Relaxed structures from a DFT study of gaseous TaCl4(NHtBu); name: (tert-butylamido)tetrachlorotantalum

They can include metastable forms and fragments. An ion may have rearranged or come apart. Learned potentials proposed many of the starting structures.

The neutral form of TaCl4(NHtBu) (4 C, 4 Cl, 10 H, 1 N and 1 Ta atoms, singlet), relaxed in ωB97X-D3(BJ):
20
pbc="F F F"
Ta -0.931 1.999 -1.105
Cl -2.73 3.17 -0.254
Cl 0.413 3.06 0.476
Cl 0.705 2.439 -2.667
Cl -2.347 1.309 -2.831
C 1.597 -0.263 -0.236
C 0.212 -0.6 0.32
C 0.146 -0.35 1.83
C -0.137 -2.057 -0.004
N -0.809 0.251 -0.35
H 1.625 -0.413 -1.326
H 1.879 0.776 -0.018
H 2.349 -0.921 0.224
H 0.363 0.703 2.059
H -0.855 -0.592 2.221
H 0.883 -0.98 2.351
H 0.589 -2.735 0.47
H -1.138 -2.318 0.377
H -0.117 -2.232 -1.09
H -1.695 -0.242 -0.447

The cation of TaCl4(NHtBu) (4 C, 4 Cl, 10 H, 1 N and 1 Ta atoms, charge +1, doublet), relaxed in ωB97X-D3(BJ):
20
pbc="F F F"
Ta -0.809 2.067 -1.223
Cl -2.614 3.317 -1.517
Cl -0.192 2.947 0.802
Cl 0.889 2.893 -2.403
Cl -1.377 0.408 -2.698
C 1.414 -0.147 -0.373
C 0.151 -0.582 0.37
C 0.352 -0.55 1.901
C -0.317 -1.984 -0.075
N -0.925 0.349 0.06
H 1.269 -0.169 -1.466
H 1.747 0.855 -0.055
H 2.238 -0.839 -0.15
H 0.671 0.446 2.238
H -0.57 -0.832 2.432
H 1.133 -1.278 2.161
H 0.467 -2.709 0.189
H -1.244 -2.28 0.439
H -0.48 -2.021 -1.162
H -1.803 0.108 0.528

The anion of TaCl4(NHtBu) (4 C, 4 Cl, 10 H, 1 N and 1 Ta atoms, charge -1, doublet), relaxed in ωB97X-D3(BJ):
20
pbc="F F F"
Ta -0.951 2.087 -1.018
Cl -2.601 3.043 0.375
Cl 0.751 3.029 0.433
Cl 0.319 2.786 -2.882
Cl -2.698 1.283 -2.516
C 1.689 -0.375 -0.15
C 0.224 -0.606 0.247
C 0.001 -0.22 1.717
C -0.125 -2.089 0.055
N -0.665 0.187 -0.622
H 1.844 -0.655 -1.205
H 1.954 0.686 -0.036
H 2.367 -0.977 0.479
H 0.231 0.843 1.873
H -1.052 -0.388 1.996
H 0.643 -0.822 2.383
H 0.514 -2.728 0.687
H -1.177 -2.279 0.328
H 0.021 -2.39 -0.996
H -1.291 -0.414 -1.148
